Relaxed surfaces of Hf5Ge3 (P63/mcm)

Miller indices refer to the conventional cell with roughly a = 7.9 Å, c = 5.5 Å. A slab's termination, or an adsorbate's site, needn't be the most stable one. Unless it was free, the lattice is the bulk crystal's, which may come from another functional.

A (10-11) slab (36 Ge and 60 Hf atoms), relaxed in PBEsol:
96
Lattice="9.6254 0 0 3.1291 14.4192 0 0 0 27.8607" pbc="T T F"
Hf 8.948 13.728 7.803
Hf 3.789 13.82 8.002
Ge 9.098 11.057 8.08
Hf 9.582 4.166 8.199
Hf 6.326 11.424 8.214
Ge 2.771 3.823 8.264
Ge 3.58 11.15 8.43
Ge 6.89 3.952 8.53
Hf 8.074 1.442 8.75
Hf 4.778 2.095 8.759
Hf 4.971 8.78 8.823
Hf 11.05 9.28 8.833
Ge 6.432 14.178 8.887
Ge 9.615 6.962 8.961
Hf 11.156 12.576 9.632
Hf 1.551 1.756 9.741
Hf 4.815 5.311 9.698
Hf 7.987 9.004 9.707
Ge 3.092 7.394 10.191
Ge 6.326 0.198 10.338
Hf 1.533 5.085 10.297
Hf 7.93 12.268 10.362
Hf 7.915 5.74 10.644
Hf 4.724 12.949 10.726
Ge 9.13 3.195 10.761
Ge 5.927 10.411 10.793
Hf 3.131 10.053 11.023
Hf 6.334 2.85 11.078
Ge 3.588 3.287 11.133
Ge 9.994 10.511 11.16
Hf 10.338 7.894 11.721
Hf 3.974 0.693 11.78
Hf 8.803 0.703 11.822
Hf 5.561 7.91 11.781
Ge 5.894 5.287 12.389
Ge 12.254 12.482 12.377
Hf 3.119 5.723 12.473
Hf 9.506 12.936 12.516
Ge 9.977 5.44 12.842
Hf 1.548 2.862 12.872
Hf 7.931 10.08 12.876
Ge 6.738 12.666 12.863
Hf 7.93 3.577 13.241
Hf 4.67 10.789 13.223
Ge 6.446 1.203 13.341
Ge 3.188 8.398 13.283
Hf 4.718 3.199 13.934
Hf 7.918 6.83 13.927
Hf 11.098 10.401 13.911
Hf 4.667 14.047 13.95
Ge 6.189 8.826 14.52
Ge 9.448 1.631 14.578
Hf 4.705 6.452 14.62
Hf 11.094 13.659 14.638
Ge 2.658 4.589 15.018
Hf 11.088 7.167 14.989
Ge 9.027 11.782 14.998
Hf 7.834 14.368 14.984
Hf 6.259 11.512 15.345
Hf 9.517 4.306 15.387
Ge 6.741 4.743 15.472
Ge 3.511 11.966 15.483
Hf 3.833 9.326 16.038
Hf 2.297 2.135 16.14
Hf 7.075 2.119 16.079
Hf 8.661 9.336 16.081
Ge 9.047 6.742 16.728
Ge 5.771 13.938 16.7
Hf 6.301 7.179 16.782
Hf 12.633 14.395 16.837
Ge 3.505 6.834 17.099
Hf 11.04 11.499 17.135
Ge 9.838 14.037 17.067
Hf 4.721 4.289 17.216
Ge 6.31 9.832 17.522
Hf 7.834 12.18 17.499
Hf 1.477 4.944 17.564
Ge 9.543 2.635 17.67
Hf 11.084 8.273 18.119
Hf 4.648 1.025 18.153
Hf 7.821 4.718 18.162
Hf 4.609 11.873 18.229
Ge 3.021 3.068 18.899
Hf 1.586 0.749 19.028
Hf 7.665 1.249 19.038
Ge 9.333 10.27 18.974
Hf 7.858 7.934 19.101
Hf 4.562 8.588 19.111
Ge 5.745 6.077 19.331
Ge 12.184 13.298 19.431
Ge 9.865 6.206 19.597
Hf 9.438 13.024 19.647
Hf 3.053 5.863 19.662
Ge 6.667 13.391 19.78
Hf 2.35 10.628 19.858
Hf 6.816 10.72 20.058
